Relaxed surfaces of BaSrAuSi3 (Fmmm)

Miller indices refer to the conventional cell with roughly a = 8.5 Å, b = 9.8 Å, c = 14.7 Å. A slab's termination, or an adsorbate's site, needn't be the most stable one. Unless it was free, the lattice is the bulk crystal's, which may come from another functional.

A (111) slab (4 Au, 4 Ba, 12 Si and 4 Sr atoms), relaxed in r2SCAN:
24
Lattice="6.4503 0 0 -2.7673 7.9507 0 0 0 25.5239" pbc="T T F"
Si 1.301 4.836 7.928
Ba -1.836 5.973 8.22
Au 2.928 0.969 8.377
Sr -0.427 2.097 8.485
Si 1.498 6.985 8.808
Si 2.739 3.295 8.883
Si 2.792 7.566 10.742
Si 4.174 3.669 10.75
Ba 0.971 4.771 11.332
Sr 2.276 0.752 11.393
Si 4.163 5.867 11.716
Au 5.552 1.855 11.774
Si 0.456 2.343 13.808
Au -0.933 6.355 13.75
Sr 2.343 7.458 14.131
Ba 3.648 3.439 14.192
Si 1.826 0.644 14.782
Si 0.445 4.541 14.773
Si 1.88 4.915 16.641
Si 3.121 1.225 16.715
Sr -1.404 6.113 17.039
Au 1.69 7.241 17.147
Ba 0.004 2.237 17.303
Si 3.318 3.374 17.596

A (012) slab (8 Au, 8 Ba, 24 Si and 8 Sr atoms), relaxed in r2SCAN:
48
Lattice="8.4498 0 0 -4.2249 12.1675 0 0 0 25.5671" pbc="T T F"
Si 4.225 2.694 8.02
Ba 0 6.36 8.132
Si -2.072 8.912 8.109
Si 2.072 8.912 8.109
Ba 4.225 6.311 8.158
Au 0 2.975 8.339
Sr 2.156 0.122 8.495
Sr 6.294 0.122 8.495
Si 2.269 3.606 8.871
Si 6.181 3.606 8.871
Si 0 9.722 8.854
Au 4.225 9.739 8.926
Si 2.139 5.15 10.722
Si 6.311 5.15 10.722
Au 0 11.227 10.816
Si 4.225 11.249 10.856
Ba 0 2.396 11.402
Ba 4.225 2.467 11.396
Sr -2.129 8.469 11.356
Sr 2.129 8.469 11.356
Si 4.225 5.793 11.752
Au 0 5.859 11.794
Si -2.159 11.887 11.828
Si 2.159 11.887 11.828
Si 2.065 1.186 13.739
Si 6.384 1.186 13.739
Au 4.225 7.214 13.773
Si 0 7.28 13.815
Sr 2.096 4.604 14.211
Sr 6.354 4.604 14.211
Ba 0 10.606 14.172
Ba 4.225 10.677 14.165
Si 0 1.824 14.711
Au 4.225 1.846 14.751
Si -2.086 7.923 14.845
Si 2.086 7.923 14.845
Au 0 3.333 16.641
Si 4.225 3.35 16.713
Si -1.956 9.467 16.696
Si 1.956 9.467 16.696
Sr 2.156 0.783 17.072
Sr 6.294 0.783 17.072
Au 4.225 10.098 17.228
Ba 4.225 6.713 17.435
Ba 0 6.762 17.409
Si 2.153 4.16 17.458
Si 6.297 4.16 17.458
Si 0 10.379 17.547

A (110) slab (8 Au, 8 Ba, 24 Si and 8 Sr atoms), relaxed in r2SCAN:
48
Lattice="6.4503 0 0 0 14.5631 0 0 0 28.5417" pbc="T T F"
Ba 0.724 0 7.72
Si 3.888 1.16 8.031
Si 3.888 13.403 8.031
Si 5.435 2.257 9.401
Si 5.435 12.306 9.401
Sr 2.284 3.485 9.519
Sr 2.284 11.078 9.519
Au 5.712 4.575 9.869
Au 5.712 9.988 9.869
Si 0.713 6.118 10.996
Ba 3.848 7.282 10.984
Si 0.713 8.445 10.996
Si 0.369 1.204 11.077
Si 0.369 13.359 11.077
Ba 3.661 0 11.176
Au 1.837 2.439 12.674
Si 1.882 4.889 12.658
Si 1.882 9.674 12.658
Au 1.837 12.124 12.674
Sr 5.037 3.586 12.756
Sr 5.037 10.977 12.756
Si 3.319 6.083 14.14
Si 3.319 8.48 14.14
Ba 0.105 7.282 14.205
Ba 6.366 0 14.336
Si 3.151 1.199 14.402
Si 3.151 13.364 14.402
Sr 1.433 3.696 15.785
Sr 1.433 10.868 15.785
Si 4.588 2.392 15.884
Au 4.633 4.842 15.868
Au 4.633 9.721 15.868
Si 4.588 12.171 15.884
Ba 2.809 7.282 17.365
Si 5.757 1.164 17.545
Si 6.101 6.078 17.465
Si 6.101 8.485 17.465
Si 5.757 13.399 17.545
Ba 2.622 0 17.558
Au 0.758 2.707 18.673
Au 0.758 11.856 18.673
Sr 4.186 3.797 19.023
Sr 4.186 10.767 19.023
Si 1.035 5.025 19.141
Si 1.035 9.538 19.141
Si 2.583 6.121 20.511
Si 2.583 8.442 20.511
Ba 5.747 7.282 20.822

A (010) slab (6 Au, 6 Ba, 18 Si and 6 Sr atoms), relaxed in r2SCAN:
36
Lattice="8.4185 0 0 -4.1779 7.3086 0 0 0 30.4222" pbc="T T F"
Ba 0 0 8.083
Sr 4.209 0 8.395
Si 2.031 1.225 10.304
Si -0.005 2.423 10.347
Si 4.246 4.886 10.347
Si 2.209 6.084 10.304
Si 6.392 1.216 10.376
Au 4.232 2.429 10.369
Au 0.009 4.879 10.369
Si -2.151 6.093 10.376
Ba 0 0 12.773
Sr 4.209 0 12.771
Sr -2.089 3.654 12.768
Ba 2.12 3.654 12.777
Au 6.289 1.229 15.211
Si 2.122 1.258 15.211
Si 0.038 2.463 15.211
Si 4.181 2.463 15.211
Si 0.059 4.846 15.211
Si 4.203 4.845 15.211
Au -2.048 6.079 15.211
Si 2.119 6.05 15.211
Ba 0 0 17.649
Ba 2.12 3.654 17.646
Sr 4.209 0 17.651
Sr -2.089 3.654 17.654
Si 6.392 1.216 20.046
Si -2.151 6.093 20.046
Si 2.031 1.225 20.118
Si -0.005 2.423 20.075
Au 4.232 2.429 20.053
Au 0.009 4.879 20.053
Si 4.246 4.886 20.075
Si 2.209 6.084 20.118
Sr 4.209 0 22.027
Ba 0 0 22.34
